Relaxed structures from a DFT study of the aqueous cleavage of the Si-O bond of Si(OH)2-O in the ring Si(OH)2O(SiH2O)3 (a cluster model of SiO2) by HF; 3 further explicit waters

They can include metastable forms and fragments. Learned potentials proposed many of the starting structures.

The reactants' complex (1 F, 15 H, 9 O and 4 Si atoms, singlet), relaxed in B3LYP-D4 in a continuum of water:
29
pbc="F F F"
O 1.696 0.117 0.972
Si 1.875 -0.747 -0.397
O 3.429 -0.893 -0.872
O 1.225 -2.203 -0.103
Si -0.057 -3.212 0.019
O -1.36 -2.547 -0.71
Si -2.374 -1.377 -1.217
O -1.538 0.035 -1.429
Si -0.237 0.625 -2.261
O 1.133 -0.031 -1.654
F -0.554 3.62 0.825
O -0.709 -0.209 2.273
O 2.009 2.721 0.796
O -1.963 1.69 0.896
H 1.851 1.11 0.94
H 4.076 -1.268 -0.256
H -0.356 -3.44 1.446
H 0.273 -4.468 -0.682
H -2.954 -1.794 -2.508
H -3.397 -1.113 -0.191
H -0.225 2.084 -2.061
H -0.342 0.239 -3.681
H -1.169 2.777 0.847
H -0.623 -0.097 3.231
H 0.204 -0.12 1.912
H 1.106 3.111 0.832
H 2.492 3.12 1.536
H -1.527 1.004 1.482
H -1.981 1.268 0.014

The products' complex (1 F, 15 H, 9 O and 4 Si atoms, singlet), relaxed in B3LYP-D4 in a continuum of water:
29
pbc="F F F"
O 0.722 -0.089 -1.919
Si 1.291 1.113 -0.985
O 1.723 0.648 0.499
O 0.256 2.347 -0.863
Si -0.508 3.43 0.11
O -1.116 2.658 1.419
Si -1.952 1.355 1.961
O -2.743 0.656 0.714
Si -2.834 -0.388 -0.547
O -1.4 -1.167 -0.765
F 2.573 1.655 -1.792
O 2.334 -1.942 0.731
O 2.388 -2.384 -1.941
O -0.312 -2.463 1.242
H 1.839 -1.589 -2.111
H 2.019 -0.292 0.649
H 0.457 4.437 0.588
H -1.601 4.024 -0.682
H -1 0.39 2.548
H -2.946 1.824 2.943
H -3.915 -1.351 -0.251
H -3.084 0.371 -1.787
H -0.547 -1.982 2.052
H 3.089 -2.265 1.246
H 2.491 -2.212 -0.212
H -0.101 -0.542 -1.579
H 3.221 -2.221 -2.408
H 0.661 -2.325 1.139
H -1.005 -1.695 0

An intermediate (1 F, 15 H, 9 O and 4 Si atoms, singlet), relaxed in B3LYP-D4 in a continuum of water:
29
pbc="F F F"
O -1.735 -0.797 -0.685
Si -0.156 -0.229 -0.644
O 0.378 -1.888 -0.38
O 0.836 -0.095 -1.98
Si 1.151 1.082 -3.071
O 1.75 2.432 -2.348
Si 1.511 3.519 -1.148
O 1.539 2.783 0.317
Si 0.68 1.865 1.37
O 0.481 0.324 0.816
F -0.77 1.391 -0.964
O 0.378 -1.411 3.069
O -0.46 -3.276 1.473
O -2.91 -2.731 0.851
H -2.384 -0.093 -0.828
H 0.45 -0.79 2.31
H -0.064 1.437 -3.835
H 2.208 0.574 -3.968
H 0.221 4.213 -1.338
H 2.644 4.463 -1.184
H 1.484 1.751 2.603
H -0.621 2.505 1.647
H -2.574 -2.041 0.225
H 1.33 -2.013 -0.498
H -0.267 -1.005 3.669
H -1.465 -3.193 1.34
H -0.067 -2.714 0.636
H -0.215 -2.67 2.247
H -3.353 -3.393 0.299

An intermediate (1 F, 15 H, 9 O and 4 Si atoms, singlet), relaxed in B3LYP-D4 in a continuum of water:
29
pbc="F F F"
O -0.355 -2.032 -1.032
Si 1.009 -1.431 -0.293
O 2.071 -0.411 -1.051
O 1.091 -1.531 1.349
Si 1.353 -0.555 2.635
O 2.396 0.645 2.235
Si 2.817 1.908 1.284
O 1.57 2.322 0.3
Si 0.326 1.758 -0.598
O -0.052 0.201 -0.108
F 1.915 -2.822 -0.568
O -2.247 -0.146 1.048
O -1.897 -0.45 -2.699
O -3.879 0.333 -1.011
H -0.272 -2.95 -1.334
H 2.892 -0.814 -1.367
H 1.974 -1.361 3.702
H 0.079 0.046 3.081
H 3.101 3.072 2.145
H 3.993 1.532 0.476
H 0.656 1.794 -2.029
H -0.876 2.555 -0.288
H -0.971 0.065 0.385
H -2.379 0.501 1.759
H -2.946 0.047 0.361
H -1.344 -1.044 -2.139
H -2.158 -0.988 -3.461
H -3.231 0.029 -1.698
H -4.634 -0.271 -1.086
